Relaxed structures: amorphous SiO2/HfO2 with an oxide layer of 50% Eu and 50% Ta

Each slab has the added oxide between SiO2 below and HfO2 above. Learned potentials melted, quenched and relaxed it. DFT then relaxed only its middle, for up to 12 steps.

A slab (Eu4Hf24O112Si24Ta4), relaxed in r2SCAN:
168
Lattice="10.5 0 0 0 10.5 0 0 0 30" pbc="T T F"
O 2.996 5.014 5.255
O 5.246 6.572 5.595
O 5.366 3.873 5.656
Si 4.455 5.193 5.958
O 0.257 4.085 6.219
O 7.318 8.254 6.19
Si 1.819 4.564 6.322
O 7.016 1.911 6.394
O 10.146 8.079 6.544
Si 5.887 7.631 6.68
O 3.101 0.407 6.776
O 2.465 3.141 6.843
Si 5.922 2.995 6.916
O 4.772 8.794 6.933
O 1.563 6.036 6.986
Si 8.675 8.676 7.028
O 8.685 10.321 7.077
Si 8.118 1.306 7.428
Si 0.922 7.451 7.425
O 2.119 8.527 7.362
Si 3.167 1.871 7.524
O 9.255 2.443 7.539
Si 3.418 9.474 7.509
O 4.248 5.209 7.616
O 4.739 2.2 7.672
Si 10.026 3.853 7.673
O 6.521 4.073 8.007
O 9.201 5.213 8.073
O 6.17 6.789 8.053
Si 5.619 5.339 8.526
O 8.483 7.932 8.453
O 7.323 1.287 8.843
O 0.644 3.569 8.826
O 0.328 7.123 8.918
O 2.486 1.594 8.979
Si 9.276 6.598 8.972
O 3.622 9.763 9.111
O 9.689 1.003 9.919
Si 2.965 0.417 10.02
O 5.162 5.072 10.048
Si 8.117 1.345 10.269
Si 1.122 3.769 10.343
O 2.529 4.557 10.403
O 8.515 6.31 10.379
O 1.576 10.341 10.637
O 8.018 2.859 10.896
Si 0.388 0.866 11.014
O 1.065 2.343 11.114
O 10.47 4.637 11.106
Si 3.966 4.801 11.132
O 3.927 0.971 11.207
O 7.692 0.226 11.37
Si 8.029 6.956 11.815
O 6.436 7.092 11.905
O 4.175 3.462 12.018
O 8.775 8.376 12.014
Ta 8.967 4.047 12.077
O 4.002 6.057 12.124
O 10.157 0.235 12.321
Si 8.703 9.955 12.416
Si 3.757 1.99 12.51
O 8.426 5.728 12.832
Si 5.076 7.086 12.812
O 4.477 8.541 12.876
O 2.385 1.536 13.216
O 9.722 2.971 13.238
O 4.853 1.541 13.664
O 8.284 10.08 13.922
Eu 3.389 9.996 13.985
O 5.439 6.488 14.32
O 6.949 3.114 14.444
O 1.27 9.356 14.536
O 0.362 6.598 14.617
Eu 0.507 1.845 14.901
Si 5.878 2.012 14.893
Si 8.04 0.132 15.446
O 6.471 0.57 15.388
O 3.163 7.496 15.496
O 0.06 3.887 15.559
O 8.893 1.482 15.733
Si 10.415 5.464 15.726
Ta 1.372 7.896 15.67
O 2.555 1.9 15.932
O 8.83 5.671 16.042
Ta 4.812 6.532 16.11
O 3.548 10.017 16.095
O 5.237 2.608 16.279
Eu 8.031 3.584 16.384
O 3.661 5.051 16.386
O 8.423 9.412 16.396
O 5.668 8.142 16.785
O 0.826 6.054 16.945
O 6.301 5.605 17.029
Hf 3.487 3.204 17.062
Eu 7.942 7.452 17.075
O 0.628 1.251 17.211
O 1.086 8.972 17.242
Ta 2.375 0.241 17.307
O 3.401 1.5 18.368
O 7.125 3.45 18.503
O 1.911 3.715 18.546
O 6.175 0.076 18.623
O 9.796 3.733 18.62
O 4.413 6.799 18.672
O 9.628 7.082 18.69
Hf 5.321 8.836 18.731
O 3.421 9.569 18.662
O 4.608 3.695 18.843
Hf 0.641 5.392 19.004
O 1.728 7.099 19.038
Hf 0.596 2.125 19.087
Hf 5.856 5.347 19.093
Hf 5.883 1.901 19.233
O 6.956 7.517 19.175
O 1.206 0.125 19.266
Hf 0.616 8.695 19.354
Hf 8.459 3.478 20.294
Hf 2.971 0.151 20.435
Hf 3.204 3.615 20.397
O 7.352 5.269 20.396
Hf 8.531 6.989 20.406
Hf 3.219 7.069 20.389
O 2.064 5.255 20.544
O 2.003 2.02 20.603
O 7.155 2.059 20.625
O 9.888 2.07 20.656
O 9.882 5.4 20.707
O 4.666 8.739 20.714
O 4.511 1.745 20.753
O 4.621 5.346 20.8
O 9.721 8.644 20.757
O 2.038 8.806 20.807
O 8.68 0.091 22.441
O 3.43 3.569 22.45
O 8.681 3.568 22.442
O 3.443 7.079 22.446
O 8.694 7.079 22.437
O 3.429 0.09 22.451
O 0.71 0.081 22.647
O 5.958 0.081 22.646
O 0.71 3.574 22.648
O 5.959 3.574 22.646
O 0.721 7.077 22.637
O 5.969 7.078 22.634
Hf 4.842 1.828 22.937
Hf 10.094 1.827 22.93
Hf 4.854 5.327 22.928
Hf 10.106 5.325 22.924
Hf 4.853 8.829 22.93
Hf 10.106 8.828 22.922
Hf 2.184 0.079 24.038
Hf 7.437 0.08 24.029
Hf 2.185 3.574 24.037
Hf 7.437 3.574 24.03
Hf 2.192 7.076 24.031
Hf 7.443 7.077 24.022
O 3.48 1.83 24.419
O 8.73 1.829 24.41
O 3.488 5.326 24.401
O 8.738 5.326 24.392
O 3.488 8.83 24.402
O 8.739 8.831 24.391
O 1.036 1.827 24.46
O 6.289 1.829 24.459
O 1.047 5.33 24.455
O 6.298 5.332 24.451
O 1.046 8.824 24.453
O 6.299 8.825 24.452

A slab (Eu4Hf24O112Si24Ta4), relaxed in r2SCAN:
168
Lattice="10.5 0 0 0 10.5 0 0 0 30" pbc="T T F"
O 10.183 8.895 5.43
O 0.717 1.18 5.653
O 9.416 6.224 5.701
O 10.373 3.712 5.779
O 4.187 0.811 6.148
O 7.665 4.291 6.051
Si 0.645 10.102 6.125
O 5.076 3.48 6.193
Si 9.2 7.764 6.196
O 7.568 8.087 6.25
O 2.51 2.918 6.33
O 2.205 9.547 6.281
Si 9.216 4.729 6.355
Si 0.905 2.618 6.456
O 4.89 8.663 6.603
Si 3.995 2.358 6.722
Si 6.223 4.49 6.798
O 5.842 6.102 6.76
Si 3.746 9.859 6.821
Si 6.169 7.696 7.059
O 10.27 10.38 7.458
O 9.73 7.758 7.731
O 9.373 4.705 7.985
O 0.59 2.769 8.076
O 4.166 2.169 8.342
O 6.368 3.982 8.326
O 3.679 10.112 8.441
Si 9.988 9.17 8.472
O 6.127 0.39 8.623
O 6.428 7.874 8.682
Si 10.389 3.931 8.997
Si 4.596 0.791 9.104
O 0.977 9.071 9.092
O 8.571 9.499 9.149
O 0.991 4.947 9.586
Si 7.349 10.455 9.681
O 5.401 5.721 9.837
Si 6.325 4.379 9.877
Si 5.922 7.241 10.047
O 8.093 1.301 10.187
O 9.903 3.093 10.265
O 2.057 7.201 10.423
O 4.564 7.91 10.609
O 4.4 1.004 10.666
O 5.684 3.203 10.708
O 7.692 4.829 10.661
Si 0.828 9.481 10.747
O 0.034 0.445 10.839
Si 1.621 5.669 10.835
Si 9.456 1.704 10.946
O 6.663 9.778 11.005
O 7.077 7.278 11.141
Si 3.447 6.98 11.273
O 3.154 5.347 11.383
O 10.375 8.386 11.575
O 2.183 9.713 11.632
Si 5.066 2.122 11.7
Si 7.458 5.893 11.913
O 0.7 5.836 12.167
O 6.236 1.315 12.518
O 9.177 2.135 12.487
Si 6.143 10.204 12.497
O 8.818 6.339 12.647
Si 10.219 7.106 12.591
O 3.987 2.641 12.707
O 3.265 7.556 12.792
O 4.544 9.904 12.757
O 6.304 5.429 12.887
Si 3.125 9.172 12.87
O 1.057 3.191 13.259
Si 10.163 2.472 13.734
O 6.96 9.499 13.717
Eu 2.504 1.618 13.854
O 0.133 7.48 14.098
O 2.34 9.618 14.236
O 0.114 1.006 14.287
Eu 1.343 5.132 14.668
O 9.719 3.489 14.926
O 3.275 4.013 14.943
Eu 5.446 5.09 14.855
Eu 10.282 9.5 15.079
O 6.479 3.2 15.198
O 4.64 8.778 15.162
Ta 6.546 8.757 15.509
O 6.631 6.956 15.55
O 2.574 6.816 15.682
O 2.379 1.626 16.019
Ta 2.948 8.562 16.029
O 8.403 9.296 16.264
Ta 3.21 3.14 16.689
O 1.272 4.184 16.733
O 1.227 9.393 16.721
O 4.773 1.953 16.887
O 8.233 1.679 16.99
Ta 6.56 2.726 16.966
Hf 9.757 3.386 16.974
O 4.834 4.438 17.044
O 7.952 4.256 17.133
O 6.07 9.663 17.128
O 3.642 8.802 17.716
Hf 7.956 10.257 18.089
O 0.104 2.397 18.434
O 9.94 5.011 18.443
O 2.954 3.352 18.648
O 6.425 1.021 18.688
Hf 1.305 10.087 18.748
O 2.966 5.877 18.799
O 6.311 6.098 18.803
O 9.818 10.473 18.815
O 3.087 0.593 18.855
O 6.412 3.542 18.885
Hf 4.882 10.006 18.909
Hf 4.704 4.772 19.112
Hf 1.286 4.614 19.182
Hf 8.043 4.913 19.161
O 7.065 8.985 19.381
O 1.573 8.479 19.661
O 8.445 3.259 20.227
O 4.581 8.474 20.156
Hf 9.952 1.791 20.289
Hf 2.986 2.034 20.346
Hf 2.877 7.198 20.335
Hf 6.522 2.111 20.399
Hf 6.386 7.376 20.351
O 4.636 3.26 20.526
O 1.246 3.181 20.561
O 1.208 0.649 20.651
O 4.832 0.714 20.725
O 8.015 6.123 20.735
O 8.171 0.826 20.779
O 1.364 5.866 20.75
O 4.707 6.013 20.792
O 2.96 1.907 22.423
O 6.46 1.904 22.424
O 9.966 1.909 22.425
O 2.959 7.156 22.422
O 6.463 7.153 22.42
O 9.97 7.159 22.423
O 2.957 4.629 22.62
O 6.459 4.626 22.617
O 9.96 4.629 22.617
O 2.961 9.879 22.623
O 6.46 9.877 22.617
O 9.962 9.879 22.622
Hf 1.211 0.494 22.91
Hf 4.71 0.493 22.908
Hf 8.21 0.491 22.909
Hf 1.209 5.746 22.906
Hf 4.707 5.741 22.902
Hf 8.209 5.741 22.904
Hf 2.956 3.156 24.009
Hf 6.457 3.155 24.008
Hf 9.96 3.158 24.009
Hf 2.961 8.405 24.009
Hf 6.46 8.403 24.006
Hf 9.963 8.407 24.011
O 1.21 1.865 24.382
O 4.708 1.86 24.382
O 8.206 1.86 24.38
O 1.206 4.307 24.435
O 4.708 4.301 24.43
O 8.208 4.302 24.431
O 1.21 7.113 24.382
O 4.711 7.108 24.375
O 8.211 7.11 24.375
O 4.712 9.55 24.434
O 1.212 9.555 24.439
O 8.208 9.551 24.434

A slab (Eu4Hf24O112Si24Ta4), relaxed in r2SCAN:
168
Lattice="10.5 0 0 0 10.5 0 0 0 30" pbc="T T F"
O 1.71 0.561 5.422
O 2.025 3.406 5.549
O 2.77 6.049 5.811
O 9.518 6.581 5.801
O 8.828 3.955 5.86
O 4.935 7.755 5.924
O 2.35 8.626 5.929
O 10.242 9.147 5.895
Si 1.447 2 6.142
O 10.325 1.927 6.265
Si 1.227 9.735 6.265
O 7.623 1.511 6.37
Si 3.375 7.465 6.38
Si 2.111 4.739 6.525
O 7.717 8.217 6.476
Si 8.882 2.516 6.637
Si 9.522 5.212 6.644
Si 9.323 7.994 6.583
Si 6.15 8.318 6.896
O 0.576 4.932 7.024
O 5.924 9.937 6.988
Si 6.875 0.625 7.536
O 2.175 1.933 7.6
O 3.033 4.495 7.821
O 1.116 10.161 7.854
O 8.635 5.38 8.011
O 3.365 7.484 8.005
O 9.944 7.774 8.09
O 8.842 2.826 8.235
O 5.944 7.46 8.276
O 8.086 10.448 8.381
O 5.98 1.523 8.528
Si 1.67 0.915 8.752
Si 8.258 4.146 8.987
Si 4.543 7.228 9.094
O 6.67 3.954 9.21
Si 3.255 4.447 9.4
O 0.592 1.846 9.579
Si 5.728 2.694 9.654
O 4.193 3.152 9.69
Si 10.17 8.03 9.658
O 2.769 0.432 9.841
O 4.175 5.769 9.753
Si 8.159 10.218 10.021
O 9.462 4.082 10.134
O 1.764 4.232 10.054
O 1.231 8.131 10.106
O 4.513 8.383 10.172
O 9.533 9.418 10.182
Si 0.426 3.295 10.323
O 9.479 6.864 10.567
O 6.9 9.383 10.631
O 8.293 1.069 10.907
O 6.107 2.355 11.212
Si 5.477 8.98 11.314
Si 3.144 0.357 11.428
Si 1.679 8.219 11.67
O 4.665 10.341 11.689
O 0.363 3.017 11.92
O 2.89 7.196 11.902
O 3.064 1.819 12.123
Si 7.423 1.83 12.06
O 2.128 9.745 12.126
Si 9.6 6.835 12.194
O 5.546 7.89 12.514
O 8.294 3.076 12.638
O 0.389 7.777 12.579
O 4.041 4.55 12.747
O 9.805 5.325 12.717
Si 9.761 3.707 12.884
O 8.273 7.423 12.881
O 6.945 0.91 13.278
Ta 3.899 6.584 13.421
Ta 3.953 2.873 13.502
O 2.285 5.76 14.188
Ta 6.949 7.422 14.273
O 4.072 0.913 14.387
O 10.354 3.499 14.385
O 5.569 6.133 14.382
O 5.592 3.054 14.549
O 3.535 7.982 14.526
Hf 5.903 0.467 14.917
O 2.766 3.264 14.885
O 6.527 9.126 14.9
Ta 1.08 4.753 15.164
Eu 2.634 9.825 15.286
O 8.001 6.994 15.676
O 10.487 6.03 15.796
Si 6.196 3.171 16.091
O 6.502 1.592 16.4
O 7.458 4.065 16.368
O 1.824 1.197 16.462
O 0.877 9.103 16.464
O 4.401 9.965 16.778
Hf 2.948 2.67 16.933
O 1.66 4.276 16.925
Eu 9.724 7.748 16.909
O 4.901 3.609 17.079
Eu 8.392 4.685 18.204
Eu 1.201 10.411 18.274
O 7.702 8.173 18.441
O 3.302 1.222 18.559
O 10.18 6.189 18.581
O 9.711 0.882 18.725
O 10.302 3.541 18.652
O 6.425 5.746 18.692
O 3.107 6.118 18.747
Hf 4.59 10.107 18.719
O 2.937 3.609 18.807
Hf 4.708 4.834 18.939
O 6.535 0.367 18.959
Hf 1.277 4.845 19.065
O 10.202 8.847 19.061
O 2.789 9.101 19.275
Hf 8.38 9.919 19.308
O 8.001 3.136 19.795
O 5.102 8.423 19.817
O 5.023 3.286 20.144
Hf 6.739 7.263 20.077
Hf 9.979 2.262 20.166
Hf 3.267 7.444 20.224
Hf 6.515 1.911 20.312
Hf 2.978 2.21 20.329
Hf 9.884 7.316 20.297
O 1.304 0.98 20.582
O 1.288 3.549 20.634
O 1.302 6.406 20.64
O 4.663 0.804 20.737
O 4.812 6.049 20.712
O 8.363 6.01 20.652
O 8.312 0.848 20.825
O 8.256 8.604 20.816
O 3.049 2.013 22.369
O 6.55 2.02 22.374
O 10.043 2.017 22.363
O 3.058 7.261 22.364
O 6.565 7.268 22.368
O 10.048 7.263 22.359
O 3.054 4.734 22.564
O 6.553 4.74 22.571
O 10.053 4.734 22.56
O 3.056 9.986 22.556
O 6.554 9.99 22.563
O 10.051 9.989 22.553
Hf 1.302 0.601 22.842
Hf 8.302 0.608 22.848
Hf 1.304 5.847 22.846
Hf 8.307 5.856 22.85
Hf 4.805 0.604 22.854
Hf 4.805 5.852 22.853
Hf 3.056 8.515 23.947
Hf 10.054 8.517 23.942
Hf 3.05 3.263 23.956
Hf 6.551 3.27 23.96
Hf 10.05 3.264 23.952
Hf 6.559 8.518 23.952
O 1.295 1.967 24.317
O 4.797 1.97 24.33
O 8.303 1.975 24.326
O 1.304 7.22 24.312
O 4.809 7.22 24.323
O 8.314 7.224 24.325
O 1.301 4.411 24.38
O 4.798 4.413 24.384
O 8.304 4.418 24.381
O 1.305 9.661 24.367
O 4.804 9.661 24.376
O 8.307 9.668 24.374

A slab (Eu4Hf24O112Si24Ta4), relaxed in r2SCAN:
168
Lattice="10.5 0 0 0 10.5 0 0 0 29" pbc="T T F"
O 8.546 9.016 5.07
O 9.991 1.163 5.267
O 8.214 6.169 5.3
O 1.482 3.083 5.696
O 9.409 3.753 5.713
Si 7.879 7.685 5.834
Si 9.007 10.452 5.822
O 6.736 4.058 5.896
O 7.59 0.715 6.039
O 2.165 5.665 5.979
O 6.249 7.796 5.989
Si 10.462 2.546 6.056
Si 8.198 4.75 6.143
O 4.088 3.887 6.316
O 3.49 7.952 6.283
Si 2.477 4.132 6.464
O 5.176 10.099 6.505
Si 4.969 8.501 6.727
Si 5.566 3.624 6.944
Si 2.273 7.023 6.877
O 0.841 7.789 6.926
Si 6.334 0.602 7.057
O 9.816 9.944 7.147
O 5.664 2.043 7.257
O 8.616 7.689 7.271
O 10.492 2.224 7.639
Si 10.016 8.405 7.648
O 8.33 4.993 7.76
O 2.137 4.033 8.049
O 5.89 4.426 8.343
O 4.992 8.235 8.316
O 6.987 0.029 8.422
O 2.608 6.528 8.402
Si 0.052 1.465 9.048
Si 7.31 4.896 9.024
O 1.422 0.638 9.235
Si 2.001 5.196 9.171
O 10.396 8.167 9.198
O 9.334 0.485 9.367
O 3.87 10.339 9.56
O 0.417 5.174 9.651
O 7.019 6.395 9.708
Si 4.442 8.819 9.739
Si 7.851 0.065 9.833
O 8.265 4.077 10.04
O 10.48 2.639 10.142
Si 2.677 0.681 10.253
O 8.261 8.837 10.28
Si 9.9 4.128 10.403
O 2.924 4.831 10.439
O 3.059 2.214 10.533
O 5.901 8.916 10.45
Si 6.994 7.747 10.603
O 3.53 7.986 10.737
Si 9.834 8.177 10.713
O 7.476 0.888 11.124
Si 3.268 3.558 11.389
O 9.616 6.857 11.541
O 0.061 9.306 11.557
O 2.307 0.02 11.706
O 4.861 3.577 11.745
O 9.825 4.088 12.002
O 7.009 7.493 12.161
Si 0.876 10.29 12.544
Eu 8.661 2.122 12.724
O 2.454 3.723 12.777
O 0.01 1.063 12.873
O 6.648 5.044 12.876
Eu 3.199 8.175 12.898
Si 5.62 3.826 13.138
O 1.793 6.354 13.301
Si 6.612 6.585 13.415
Eu 9.879 5.565 13.571
O 1.471 9.481 13.815
O 6.352 2.621 13.909
O 5.157 6.977 13.947
O 8.92 3.647 14.336
O 4.498 4.207 14.303
Ta 2.548 4.996 14.329
O 7.968 6.694 14.352
O 4.112 9.2 14.674
O 1.076 4.651 15.397
Eu 2.542 0.006 15.587
O 3.36 6.139 15.561
O 8.898 1.257 15.744
O 3.845 1.823 15.667
Ta 5.188 3.03 15.846
O 8.926 8.998 15.765
Hf 4.5 7.713 15.977
Hf 8.366 3.287 16.129
O 1.075 1.649 16.217
O 6.653 4.548 16.218
O 9.266 5.452 16.189
O 6.507 7.865 16.152
Ta 8.248 7.249 16.25
O 6.533 1.859 16.47
Si 9.02 10.404 16.576
O 2.73 8.574 16.774
Hf 0.458 5.222 17.413
O 9.916 3.301 17.55
O 4.661 3.67 17.601
O 10.05 7.319 17.582
O 10.341 10.172 17.574
O 4.803 6.723 17.909
O 7.947 10.443 17.853
Ta 1.041 1.845 18.004
O 7.651 6.616 18.017
O 2.216 0.19 18.065
O 1.933 3.542 18.067
Hf 1.241 8.541 18.135
O 1.862 6.569 18.176
O 7.397 3.305 18.309
Hf 6.224 5.135 18.271
O 5.147 10.161 18.338
Hf 6.388 1.238 18.409
O 10.066 5.162 19.263
O 10.123 1.613 19.419
Hf 3.494 6.613 19.439
Hf 3.644 0.081 19.497
Hf 3.553 3.448 19.466
Hf 8.948 3.43 19.513
Hf 8.978 6.968 19.525
O 4.838 1.821 19.581
Hf 9.111 10.232 19.581
O 4.877 5.017 19.759
O 2.719 8.603 19.76
O 10.387 8.63 19.758
O 7.656 1.408 20.008
O 2.347 1.74 19.958
O 7.644 5.162 20.01
O 7.823 8.637 20.001
O 2.408 5.053 20.085
O 3.601 3.359 21.617
O 8.851 3.361 21.624
O 3.603 6.858 21.615
O 8.854 6.857 21.622
O 3.602 10.355 21.615
O 8.854 10.358 21.624
O 1.073 3.362 21.812
O 6.325 3.364 21.815
O 1.075 6.862 21.814
O 6.327 6.864 21.817
O 1.074 10.363 21.815
O 6.326 10.365 21.814
Hf 2.188 1.613 22.099
Hf 7.44 1.613 22.107
Hf 2.189 5.112 22.1
Hf 7.441 5.113 22.109
Hf 2.19 8.612 22.1
Hf 7.442 8.613 22.108
Hf 4.854 3.362 23.201
Hf 10.106 3.362 23.206
Hf 4.854 6.862 23.202
Hf 10.106 6.861 23.206
Hf 4.853 10.361 23.2
Hf 10.106 10.362 23.207
O 0.752 1.613 23.628
O 3.559 1.61 23.57
O 6 1.613 23.628
O 8.81 1.614 23.58
O 0.753 5.111 23.627
O 3.561 5.114 23.572
O 6 5.112 23.629
O 8.811 5.114 23.582
O 0.752 8.613 23.627
O 3.56 8.61 23.573
O 6 8.615 23.628
O 8.812 8.61 23.581

A slab (Eu4Hf24O112Si24Ta4), relaxed in r2SCAN:
168
Lattice="10.5 0 0 0 10.5 0 0 0 30" pbc="T T F"
O 1.194 2.421 5.41
O 9.444 0.815 5.769
O 3.773 2.955 5.835
O 1.853 4.984 5.792
O 1.628 7.661 5.887
O 5.391 8.342 6.043
Si 2.246 3.444 6.127
O 3.962 6.274 6.113
O 7.312 9.922 6.068
O 5.031 0.62 6.183
Si 0.433 1.247 6.231
O 1.341 10.381 6.188
O 9.752 8.802 6.358
Si 2.404 6.354 6.482
O 6.418 5.698 6.614
Si 0.856 8.887 6.626
Si 8.786 10.09 6.621
Si 4.861 2.137 6.742
Si 5.823 9.786 6.657
O 6.269 3.005 6.754
Si 5.295 6.881 6.757
Si 6.443 4.4 7.606
O 0.125 1.775 7.735
O 2.088 3.343 7.726
O 2.34 6.485 8.111
O 1.108 8.76 8.223
O 8.699 10.322 8.236
O 4.353 1.982 8.293
O 5.719 9.681 8.286
O 5.27 7.155 8.359
O 5.158 4.375 8.602
O 7.704 4.504 8.637
Si 0.986 2.712 8.715
Si 1.553 7.498 9.125
Si 5.941 8.342 9.214
O 0.121 3.906 9.362
Si 4.771 3.013 9.483
O 7.556 8.375 9.538
Si 8.956 4.1 9.683
O 0.145 6.864 9.685
Si 8.351 9.805 9.718
O 1.425 1.744 9.902
O 2.498 8.03 10.321
O 6.053 2.576 10.368
O 7.4 0.352 10.526
O 8.609 2.713 10.452
O 3.579 2.878 10.562
O 5.219 8.421 10.609
O 9.687 9.723 10.632
O 8.823 5.343 10.736
O 3.155 0.121 10.916
Si 2.579 1.653 11.022
Si 7.34 1.884 11.025
Si 10.037 6.351 11.099
Si 2.698 9.168 11.475
O 0.596 5.458 11.952
O 9.596 7.601 12.043
O 4.783 6.244 12.066
Si 5.107 7.854 12.116
Si 10.149 9.179 12.093
O 1.26 9.257 12.226
O 2.065 1.857 12.522
O 3.75 8.639 12.603
O 7.362 1.901 12.668
O 6.417 8.13 12.962
O 4.348 3.903 13.338
Si 4.198 5.473 13.359
O 9.558 9.863 13.435
Si 1.064 5.433 13.468
O 2.611 5.782 13.57
O 0.745 3.982 14.189
Si 7.304 1.919 14.281
Eu 2.815 2.728 14.29
Eu 7.797 8.876 14.32
O 0.303 6.529 14.364
O 4.891 6.256 14.653
O 6.851 0.406 14.848
O 6.26 2.96 14.869
O 8.766 2.369 14.985
O 3.817 1.002 15.457
O 5.109 8.816 15.626
O 9.646 8.314 15.748
Ta 10.206 3.415 15.826
O 0.839 1.904 15.954
O 9.163 5.176 16.044
Eu 0.432 10.075 16.128
Ta 0.195 6.785 16.246
Ta 5.577 6.982 16.218
Ta 5.175 0.111 16.266
O 3.657 4.292 16.263
O 7.297 7.791 16.431
Hf 5.48 3.497 16.576
O 6.454 5.256 16.601
O 1.587 8.126 16.588
O 1.033 4.95 16.684
O 6.057 1.578 17.06
O 9.445 3.167 17.67
O 4.393 7.095 17.705
Hf 8.215 5.052 17.861
O 9.406 10.062 17.916
O 4.085 10.213 17.936
Hf 2.696 4.645 17.983
O 9.602 6.831 17.959
O 6.676 9.879 18.143
O 4.135 2.875 18.224
O 1.549 10.215 18.223
Eu 7.946 1.402 18.269
O 6.833 3.523 18.308
O 1.607 2.992 18.429
Hf 2.72 8.355 18.469
Hf 8.033 8.374 18.471
O 1.859 6.531 18.553
O 7.085 6.586 18.669
Hf 2.814 1.348 18.756
O 4.191 5.023 19.438
O 9.421 4.885 19.595
Hf 0.089 3.196 19.775
Hf 5.439 3.198 19.831
Hf 0.211 6.561 19.799
Hf 5.424 6.579 19.812
Hf 5.404 10.079 19.788
Hf 0.063 10.152 19.763
O 9.541 1.439 19.85
O 4.188 8.384 19.888
O 9.459 8.398 19.933
O 4.175 1.231 20.137
O 1.466 8.445 20.149
O 6.668 1.395 20.159
O 6.739 8.476 20.25
O 1.487 1.286 20.289
O 1.342 4.828 20.307
O 6.494 4.863 20.41
O 0.26 3.127 21.903
O 5.51 3.126 21.904
O 0.259 6.629 21.902
O 5.509 6.629 21.903
O 0.259 10.129 21.901
O 5.509 10.126 21.902
O 2.788 3.12 22.099
O 8.038 3.121 22.1
O 2.788 6.619 22.098
O 8.038 6.619 22.101
O 2.788 10.12 22.099
O 8.037 10.12 22.098
Hf 1.674 1.37 22.387
Hf 6.924 1.369 22.386
Hf 1.675 4.87 22.387
Hf 6.925 4.871 22.388
Hf 1.675 8.37 22.385
Hf 6.925 8.37 22.387
Hf 4.26 3.119 23.489
Hf 9.511 3.12 23.488
Hf 4.26 6.619 23.488
Hf 9.511 6.62 23.487
Hf 4.261 10.118 23.487
Hf 9.511 10.12 23.487
O 0.306 1.375 23.86
O 3.115 1.369 23.913
O 5.556 1.371 23.859
O 8.366 1.37 23.911
O 0.306 4.875 23.857
O 3.115 4.869 23.913
O 5.555 4.874 23.86
O 8.365 4.87 23.916
O 0.306 8.375 23.858
O 3.115 8.368 23.911
O 5.556 8.374 23.86
O 8.366 8.37 23.912
